Relaxed surfaces of Sr5N3 (C2/m)

Miller indices refer to the conventional cell with roughly a = 34.1 Å, b = 3.8 Å, c = 9.5 Å, beta = 93.5°. A slab's termination, or an adsorbate's site, needn't be the most stable one. Unless it was free, the lattice is the bulk crystal's, which may come from another functional.

A (100) slab (6 N and 10 Sr atoms), relaxed in r2SCAN+rVV10:
16
Lattice="3.8056 0 0 0 9.5192 0 0 0 25.2855" pbc="T T F"
Sr 0 0.67 7.888
Sr 1.903 4.155 8.87
N 1.903 9.091 9.027
N 0 2.674 9.594
Sr 0 7.432 9.937
Sr 1.903 1.298 10.686
N 1.903 5.713 10.877
Sr 0 4.384 11.832
Sr 1.903 6.791 13.454
N 0 5.463 14.408
Sr 0 0.358 14.599
Sr 1.903 3.744 15.349
N 1.903 8.502 15.691
N 0 2.085 16.258
Sr 0 7.021 16.415
Sr 1.903 0.986 17.397

A (100) slab with H added as an adsorbate (1 H, 12 N and 20 Sr atoms), relaxed in r2SCAN+rVV10 with the first 18 atoms held:
33
Lattice="7.6112 0 0 0 9.5192 0 0 0 25.2855" pbc="T T F"
Sr 0 0.67 6.638
Sr 3.806 0.67 6.638
Sr 1.903 4.155 7.62
Sr 5.708 4.155 7.62
N 1.903 9.091 7.777
N 5.708 9.091 7.777
N 0 2.674 8.344
N 3.806 2.674 8.344
Sr 0 7.432 8.687
Sr 3.806 7.432 8.687
Sr 1.903 1.298 9.436
Sr 5.708 1.298 9.436
N 1.903 5.713 9.627
N 5.708 5.713 9.627
Sr 0 4.384 10.582
Sr 3.806 4.384 10.582
Sr 1.903 6.791 12.204
Sr 5.708 6.791 12.204
N 0 5.438 13.205
N 3.806 5.46 13.206
Sr 3.806 0.376 13.304
Sr 0 0.441 13.427
Sr 1.981 3.78 14.084
Sr 5.63 3.78 14.084
N 1.89 8.557 14.443
N 5.722 8.557 14.443
N 3.806 2.054 15.034
N 0 2.122 15.211
Sr 0 7.037 15.182
Sr 3.806 7.05 15.183
H 0 2.875 15.923
Sr 1.996 0.877 16.209
Sr 5.615 0.877 16.209
